Relaxed structures from a DFT study of gaseous SiMe3(OMe); name: methoxytrimethylsilane

They can include metastable forms and fragments. An ion may have rearranged or come apart. Learned potentials proposed many of the starting structures.

The cation of SiMe3(OMe) (4 C, 12 H, 1 O and 1 Si atoms, charge +1, doublet), relaxed in ωB97X-D3(BJ):
18
pbc="F F F"
Si 0.015 -0.167 -0.411
C 0.418 -1.521 -1.58
H -0.373 -1.543 -2.351
H 1.381 -1.342 -2.082
H 0.436 -2.499 -1.079
C 0.089 1.589 -0.949
H 1.001 1.772 -1.537
H 0.058 2.3 -0.11
H -0.78 1.787 -1.601
C 1.678 -0.29 0.971
H 1.417 0.483 1.703
H 2.461 -0.042 0.242
H 1.617 -1.331 1.307
C -1.917 0.208 1.536
O -1.119 -0.582 0.644
H -2.964 -0.098 1.405
H -1.814 1.282 1.324
H -1.606 -0.008 2.568
